Relaxed structures from a DFT study of Al on Si's site at the Lomer edge dislocation in Si (Fd-3m)

They can include metastable forms and reference structures, such as a clean host or a free molecule. Learned potentials proposed many of the starting structures, and made any amorphous part.

The defect in the dipole's cell (AlSi559, charge +1), relaxed in r2SCAN:
560
Lattice="19.118 -19.3038 -1.9265 19.1181 19.3038 1.9234 0 0 15.3992" pbc="T T T"
Si 19.198 -17.249 0.001
Si 21.211 -15.866 0
Si 17.387 -15.835 0.002
Si 15.895 -11.678 0
Si 19.629 -11.736 -0.001
Si 23.465 -11.737 0.004
Si 12.127 -11.553 0.001
Si 25.442 -10.377 0.005
Si 10.194 -10.288 0.001
Si 14.052 -10.288 0.001
Si 17.783 -10.316 -0.001
Si 21.551 -10.343 -0.001
Si 8.271 -6.47 0.001
Si 12.113 -6.469 0
Si 15.824 -6.304 -0.001
Si 19.533 -6.188 -0.002
Si 23.403 -6.162 -0.003
Si 27.36 -6.03 -0.011
Si 31.269 -6.03 -0.01
Si 10.192 -5.235 0.001
Si 6.488 -5.018 0.002
Si 13.898 -5.017 -0.001
Si 17.582 -4.809 -0.002
Si 21.402 -4.801 -0.002
Si 25.297 -4.736 -0.004
Si 33.331 -4.737 -0.004
Si 29.314 -4.543 -0.002
Si 9.002 -1.241 0.001
Si 11.382 -1.242 0
Si 5.412 -0.762 0.001
Si 14.972 -0.761 -0.002
Si 1.542 -0.705 0.002
Si 18.846 -0.705 -0.002
Si 22.724 -0.666 -0.003
Si 35.903 -0.666 -0.002
Si 26.649 -0.532 0.004
Si 31.981 -0.531 0.007
Si 18.841 -18.591 1.925
Si 17.585 -14.48 1.925
Si 21.394 -14.497 1.926
Si 19.533 -13.101 1.925
Si 23.392 -13.137 1.927
Si 15.825 -12.99 1.925
Si 10.192 -9.009 1.925
Si 14.05 -9.006 1.925
Si 17.785 -8.978 1.924
Si 21.555 -8.951 1.924
Si 25.454 -8.931 1.922
Si 29.315 -8.923 1.922
Si 8.259 -7.743 1.926
Si 12.126 -7.742 1.925
Si 15.896 -7.616 1.924
Si 19.631 -7.556 1.924
Si 23.474 -7.565 1.923
Si 27.379 -7.475 1.917
Si 10.192 -3.991 1.925
Si 6.584 -3.718 1.927
Si 13.8 -3.717 1.924
Si 17.386 -3.453 1.923
Si 21.218 -3.431 1.923
Si 25.169 -3.34 1.922
Si 33.459 -3.341 1.923
Si 29.315 -3.119 1.932
Si 8.505 -2.475 1.925
Si 11.879 -2.474 1.925
Si 4.985 -2.093 1.926
Si 15.4 -2.092 1.924
Si 19.203 -2.047 1.924
Si 23.065 -2.017 1.923
Si 35.561 -2.017 1.924
Si 27.063 -1.889 1.924
Si 31.565 -1.89 1.924
Si 7.939 1.898 1.925
Si 12.446 1.897 1.924
Si 3.939 2.024 1.926
Si 16.449 2.022 1.924
Si 20.309 2.053 1.923
Si 24.102 2.103 1.928
Si 34.526 2.106 1.929
Si 27.63 2.481 1.924
Si 30.999 2.481 1.924
Si 10.193 3.113 1.925
Si 6.043 3.346 1.925
Si 14.344 3.343 1.925
Si 18.295 3.436 1.925
Si 22.122 3.464 1.927
Si 25.708 3.724 1.925
Si 32.92 3.726 1.924
Si 29.315 4.001 1.926
Si 8.26 7.486 1.926
Si 12.132 7.484 1.926
Si 16.041 7.564 1.929
Si 19.877 7.565 1.925
Si 23.611 7.624 1.925
Si 27.378 7.75 1.924
Si 10.196 8.932 1.921
Si 14.066 8.926 1.93
Si 17.955 8.958 1.926
Si 21.723 8.987 1.927
Si 25.455 9.014 1.925
Si 23.68 12.998 1.925
Si 16.107 13.14 1.925
Si 19.974 13.115 1.926
Si 18.107 14.502 1.925
Si 21.924 14.494 1.925
Si 21.209 -15.869 3.849
Si 17.387 -15.836 3.847
Si 15.896 -11.678 3.85
Si 23.471 -11.73 3.849
Si 25.451 -10.363 3.849
Si 17.784 -10.315 3.849
Si 21.554 -10.341 3.85
Si 15.825 -6.304 3.849
Si 19.533 -6.188 3.848
Si 23.403 -6.163 3.849
Si 27.355 -6.035 3.849
Si 31.273 -6.036 3.849
Si 13.898 -5.017 3.849
Si 17.582 -4.809 3.848
Si 21.402 -4.801 3.849
Si 25.295 -4.735 3.849
Si 29.314 -4.567 3.849
Si 14.973 -0.761 3.848
Si 18.847 -0.706 3.848
Si 22.725 -0.666 3.848
Si 35.902 -0.665 3.849
Si 26.666 -0.544 3.849
Si 7.543 0.548 3.85
Si 12.841 0.547 3.849
Si 16.786 0.67 3.849
Si 20.666 0.711 3.849
Si 24.536 0.769 3.85
Si 34.093 0.771 3.849
Si 28.124 1.247 3.849
Si 30.505 1.246 3.849
Si 21.923 4.82 3.85
Si 25.609 5.024 3.849
Si 33.016 5.026 3.849
Si 29.313 5.244 3.85
Si 27.392 6.478 3.849
Si 31.234 6.479 3.849
Si 25.453 10.297 3.849
Si 14.056 10.371 3.849
Si 16.035 11.738 3.85
Si 12.132 11.828 3.844
Si 20.303 17.256 3.849
Si 19.197 -17.251 3.851
Si 19.631 -11.735 3.85
Si 12.127 -11.553 3.851
Si 10.194 -10.287 3.851
Si 14.052 -10.289 3.851
Si 8.271 -6.471 3.85
Si 12.113 -6.469 3.85
Si 10.192 -5.235 3.85
Si 6.488 -5.018 3.851
Si 33.333 -4.737 3.85
Si 9.001 -1.242 3.85
Si 11.382 -1.241 3.85
Si 5.411 -0.762 3.851
Si 1.54 -0.706 3.851
Si 31.963 -0.545 3.85
Si 3.6 0.671 3.85
Si 10.194 4.573 3.851
Si 6.171 4.744 3.851
Si 14.218 4.741 3.85
Si 18.112 4.805 3.851
Si 8.233 6.039 3.85
Si 12.156 6.037 3.85
Si 16.113 6.164 3.853
Si 19.975 6.199 3.851
Si 23.683 6.311 3.851
Si 21.721 10.324 3.851
Si 17.953 10.351 3.851
Si 19.876 11.746 3.851
Si 23.609 11.686 3.85
Si 22.119 15.85 3.851
Si 18.289 15.873 3.851
Si 18.842 -18.592 5.776
Si 17.581 -14.484 5.775
Si 21.393 -14.498 5.772
Si 19.53 -13.105 5.774
Si 23.391 -13.138 5.77
Si 15.824 -12.99 5.774
Si 10.193 -9.009 5.776
Si 14.051 -9.005 5.775
Si 17.785 -8.978 5.774
Si 21.555 -8.95 5.775
Si 25.454 -8.931 5.776
Si 29.314 -8.922 5.777
Si 8.26 -7.743 5.776
Si 12.126 -7.742 5.775
Si 15.896 -7.616 5.774
Si 19.631 -7.556 5.774
Si 23.474 -7.564 5.776
Si 27.379 -7.474 5.781
Si 10.191 -3.991 5.775
Si 6.584 -3.719 5.776
Si 13.8 -3.717 5.773
Si 17.386 -3.452 5.773
Si 21.218 -3.43 5.774
Si 25.17 -3.34 5.776
Si 33.459 -3.341 5.777
Si 29.315 -3.119 5.767
Si 8.504 -2.474 5.775
Si 11.879 -2.474 5.774
Si 4.985 -2.093 5.776
Si 15.401 -2.092 5.773
Si 19.203 -2.047 5.774
Si 23.065 -2.016 5.775
Si 35.562 -2.016 5.775
Si 27.063 -1.889 5.775
Si 31.565 -1.889 5.777
Si 7.938 1.897 5.775
Si 12.447 1.896 5.774
Si 3.938 2.023 5.775
Si 16.448 2.022 5.774
Si 20.31 2.052 5.774
Si 24.102 2.103 5.77
Si 34.526 2.106 5.77
Si 27.629 2.48 5.774
Si 30.998 2.481 5.774
Si 10.193 3.112 5.775
Si 6.043 3.345 5.775
Si 14.343 3.343 5.775
Si 18.297 3.433 5.775
Si 22.122 3.464 5.773
Si 25.708 3.724 5.774
Si 32.919 3.725 5.773
Si 29.314 4.001 5.773
Si 8.26 7.488 5.775
Si 12.131 7.486 5.775
Si 16.037 7.571 5.775
Si 19.876 7.565 5.776
Si 23.61 7.624 5.775
Si 27.378 7.75 5.774
Si 10.196 8.934 5.776
Si 14.057 8.939 5.776
Si 17.954 8.96 5.776
Si 21.722 8.987 5.776
Si 25.454 9.014 5.775
Si 23.679 12.998 5.775
Si 16.107 13.139 5.776
Si 19.973 13.114 5.776
Si 18.106 14.503 5.776
Si 21.923 14.494 5.775
Si 19.197 -17.249 7.701
Si 21.211 -15.866 7.699
Si 17.383 -15.84 7.7
Si 15.895 -11.679 7.699
Si 19.629 -11.737 7.699
Si 23.465 -11.738 7.694
Si 12.127 -11.554 7.7
Si 25.441 -10.378 7.694
Si 10.194 -10.288 7.7
Si 14.052 -10.289 7.7
Si 17.783 -10.316 7.699
Si 21.551 -10.343 7.699
Si 8.271 -6.47 7.7
Si 12.113 -6.469 7.7
Si 15.824 -6.303 7.699
Si 19.533 -6.187 7.699
Si 23.403 -6.162 7.701
Si 27.36 -6.031 7.711
Si 31.269 -6.03 7.71
Si 10.192 -5.235 7.7
Si 6.488 -5.018 7.701
Si 13.898 -5.017 7.699
Si 17.582 -4.809 7.699
Si 21.402 -4.801 7.7
Si 25.297 -4.736 7.704
Si 33.33 -4.736 7.704
Si 29.314 -4.544 7.7
Si 9.001 -1.242 7.7
Si 11.382 -1.242 7.699
Si 5.412 -0.762 7.701
Si 14.972 -0.761 7.698
Si 1.542 -0.705 7.702
Si 18.846 -0.705 7.698
Si 22.725 -0.665 7.7
Si 35.903 -0.665 7.701
Si 26.65 -0.532 7.695
Si 31.981 -0.531 7.695
Si 7.544 0.548 7.7
Si 12.84 0.548 7.699
Si 3.601 0.671 7.7
Si 16.785 0.67 7.699
Si 20.665 0.711 7.699
Si 24.53 0.776 7.692
Si 34.1 0.779 7.692
Si 28.124 1.245 7.698
Si 30.506 1.246 7.698
Si 10.194 4.574 7.699
Si 6.17 4.743 7.699
Si 14.218 4.741 7.699
Si 18.113 4.805 7.698
Si 21.926 4.816 7.7
Si 25.609 5.023 7.699
Si 33.017 5.024 7.698
Si 29.313 5.242 7.699
Si 8.233 6.039 7.7
Si 12.156 6.037 7.7
Si 16.114 6.164 7.697
Si 19.977 6.196 7.7
Si 23.683 6.311 7.7
Si 27.392 6.476 7.699
Si 31.235 6.478 7.699
Si 21.721 10.324 7.701
Si 25.453 10.297 7.699
Si 14.056 10.371 7.703
Si 17.953 10.351 7.701
Si 16.035 11.738 7.703
Si 19.875 11.746 7.702
Si 23.609 11.686 7.7
Si 12.131 11.828 7.708
Si 22.119 15.85 7.7
Si 18.29 15.873 7.702
Si 20.304 17.257 7.7
Si 18.839 -18.592 9.625
Si 17.582 -14.485 9.624
Si 21.395 -14.496 9.624
Si 19.53 -13.104 9.624
Si 23.393 -13.135 9.624
Si 15.824 -12.991 9.624
Si 10.192 -9.01 9.625
Si 14.05 -9.006 9.625
Si 17.783 -8.979 9.623
Si 21.553 -8.951 9.623
Si 25.445 -8.947 9.612
Si 29.315 -8.919 9.628
Si 8.26 -7.743 9.625
Si 12.126 -7.742 9.625
Si 15.895 -7.617 9.624
Si 19.629 -7.557 9.624
Si 23.471 -7.567 9.626
Si 27.355 -7.497 9.631
Si 10.192 -3.991 9.625
Si 6.584 -3.718 9.626
Si 13.8 -3.717 9.623
Si 17.386 -3.452 9.622
Si 21.219 -3.428 9.623
Si 25.18 -3.341 9.631
Si 33.449 -3.34 9.631
Si 29.316 -3.049 9.586
Si 8.505 -2.474 9.625
Si 11.879 -2.473 9.625
Si 4.985 -2.092 9.626
Si 15.401 -2.092 9.623
Si 19.204 -2.047 9.623
Si 23.073 -2.02 9.624
Si 35.555 -2.019 9.625
Si 27.074 -1.877 9.605
Si 31.555 -1.876 9.604
Si 7.939 1.898 9.625
Si 12.446 1.897 9.624
Si 3.939 2.024 9.625
Si 16.449 2.022 9.623
Si 20.31 2.053 9.623
Si 24.107 2.098 9.624
Si 34.521 2.1 9.625
Si 27.63 2.479 9.623
Si 30.999 2.479 9.624
Si 10.192 3.113 9.624
Si 6.043 3.346 9.624
Si 14.344 3.343 9.624
Si 18.296 3.436 9.624
Si 22.126 3.461 9.625
Si 25.709 3.723 9.624
Si 32.919 3.725 9.622
Si 29.314 3.998 9.623
Si 8.259 7.486 9.625
Si 12.132 7.485 9.625
Si 16.041 7.564 9.62
Si 19.878 7.564 9.625
Si 23.611 7.623 9.625
Si 27.379 7.749 9.624
Si 10.196 8.933 9.63
Si 14.066 8.927 9.621
Si 17.955 8.958 9.625
Si 21.723 8.986 9.626
Si 25.455 9.013 9.624
Si 23.679 12.999 9.625
Si 16.106 13.141 9.629
Si 19.974 13.115 9.627
Si 18.106 14.503 9.627
Si 21.924 14.494 9.625
Si 19.196 -17.25 11.55
Si 21.21 -15.866 11.548
Si 17.383 -15.841 11.548
Si 15.895 -11.679 11.549
Si 19.63 -11.737 11.549
Si 23.47 -11.733 11.549
Si 12.127 -11.555 11.55
Si 25.447 -10.369 11.549
Si 14.051 -10.29 11.55
Si 17.784 -10.316 11.548
Si 21.553 -10.342 11.549
Si 8.272 -6.471 11.55
Si 12.111 -6.47 11.55
Si 15.819 -6.304 11.548
Si 19.521 -6.189 11.548
Si 23.381 -6.158 11.549
Si 27.31 -6.068 11.548
Si 31.318 -6.065 11.549
Si 10.191 -5.234 11.55
Si 13.894 -5.017 11.548
Si 17.575 -4.809 11.548
Si 21.386 -4.803 11.548
Si 33.35 -4.756 11.55
Al 29.315 -4.559 11.55
Si 9.001 -1.241 11.55
Si 14.974 -0.761 11.548
Si 18.849 -0.705 11.548
Si 22.729 -0.666 11.547
Si 35.898 -0.666 11.549
Si 26.671 -0.549 11.549
Si 31.957 -0.55 11.55
Si 7.543 0.549 11.55
Si 12.841 0.548 11.549
Si 16.787 0.671 11.549
Si 20.668 0.711 11.548
Si 24.543 0.765 11.549
Si 34.085 0.767 11.548
Si 28.124 1.246 11.548
Si 30.504 1.245 11.548
Si 10.194 4.574 11.549
Si 6.17 4.743 11.55
Si 14.218 4.741 11.549
Si 18.111 4.806 11.549
Si 21.926 4.816 11.549
Si 25.609 5.022 11.549
Si 33.016 5.023 11.548
Si 29.313 5.24 11.549
Si 16.112 6.167 11.549
Si 19.977 6.196 11.55
Si 27.393 6.476 11.549
Si 31.234 6.476 11.548
Si 25.453 10.296 11.549
Si 14.063 10.358 11.54
Si 23.61 11.686 11.55
Si 20.303 17.257 11.549
Si 10.194 -10.288 11.55
Si 6.491 -5.018 11.551
Si 25.279 -4.757 11.55
Si 11.382 -1.241 11.55
Si 5.411 -0.761 11.551
Si 1.539 -0.705 11.551
Si 3.599 0.672 11.55
Si 8.232 6.039 11.55
Si 12.157 6.037 11.55
Si 23.684 6.31 11.55
Si 21.722 10.323 11.551
Si 17.955 10.351 11.55
Si 16.037 11.736 11.553
Si 19.878 11.746 11.551
Si 12.153 11.811 11.558
Si 18.289 15.875 11.552
Si 22.119 15.851 11.55
Si 18.842 -18.592 13.475
Si 17.581 -14.485 13.474
Si 21.394 -14.496 13.474
Si 19.53 -13.105 13.474
Si 23.393 -13.135 13.474
Si 15.824 -12.99 13.474
Si 10.192 -9.01 13.475
Si 14.05 -9.006 13.474
Si 17.782 -8.979 13.473
Si 21.553 -8.95 13.474
Si 25.446 -8.946 13.486
Si 29.313 -8.918 13.472
Si 8.26 -7.743 13.475
Si 12.126 -7.742 13.475
Si 15.895 -7.616 13.474
Si 19.628 -7.557 13.473
Si 23.471 -7.567 13.472
Si 27.355 -7.494 13.467
Si 10.191 -3.991 13.475
Si 6.584 -3.718 13.476
Si 13.8 -3.717 13.473
Si 17.386 -3.452 13.472
Si 21.219 -3.429 13.472
Si 25.18 -3.34 13.468
Si 33.448 -3.341 13.469
Si 29.315 -3.046 13.514
Si 8.505 -2.474 13.475
Si 11.879 -2.474 13.474
Si 4.985 -2.092 13.476
Si 15.401 -2.092 13.473
Si 19.204 -2.047 13.474
Si 23.072 -2.02 13.472
Si 35.555 -2.02 13.473
Si 27.073 -1.876 13.494
Si 31.556 -1.875 13.497
Si 7.938 1.898 13.475
Si 12.447 1.897 13.474
Si 3.938 2.024 13.475
Si 16.449 2.022 13.473
Si 20.31 2.053 13.472
Si 24.107 2.097 13.472
Si 34.52 2.099 13.473
Si 27.63 2.478 13.474
Si 30.998 2.478 13.473
Si 10.193 3.113 13.474
Si 6.042 3.346 13.475
Si 14.344 3.344 13.474
Si 18.296 3.436 13.474
Si 22.126 3.46 13.474
Si 25.709 3.723 13.475
Si 32.919 3.723 13.473
Si 29.314 3.999 13.475
Si 8.259 7.487 13.475
Si 12.132 7.485 13.475
Si 16.038 7.569 13.475
Si 19.877 7.564 13.475
Si 23.61 7.623 13.475
Si 27.378 7.749 13.473
Si 10.196 8.931 13.477
Si 14.061 8.934 13.476
Si 17.955 8.959 13.476
Si 21.723 8.986 13.476
Si 25.455 9.013 13.474
Si 23.685 12.998 13.475
Si 16.129 13.144 13.476
Si 19.985 13.114 13.476
Si 18.122 14.501 13.476
Si 21.931 14.494 13.475
Si 7.544 0.549 15.4
Si 12.84 0.548 15.399
Si 3.601 0.672 15.4
Si 16.785 0.671 15.399
Si 20.665 0.711 15.398
Si 24.53 0.776 15.405
Si 34.1 0.778 15.407
Si 28.124 1.245 15.4
Si 30.506 1.246 15.4
Si 10.194 4.574 15.399
Si 6.17 4.743 15.4
Si 14.218 4.741 15.4
Si 18.112 4.806 15.399
Si 21.926 4.816 15.399
Si 25.609 5.023 15.399
Si 33.017 5.024 15.398
Si 29.314 5.242 15.399
Si 8.232 6.038 15.399
Si 12.157 6.037 15.4
Si 16.113 6.167 15.4
Si 19.977 6.196 15.4
Si 23.683 6.311 15.4
Si 27.392 6.477 15.399
Si 31.235 6.477 15.399
Si 21.723 10.323 15.401
Si 25.454 10.296 15.399
Si 14.063 10.359 15.411
Si 17.955 10.35 15.401
Si 16.038 11.735 15.399
Si 19.878 11.746 15.4
Si 23.611 11.686 15.399
Si 12.152 11.811 15.394
Si 18.289 15.875 15.4
Si 22.119 15.851 15.4
Si 20.303 17.257 15.4
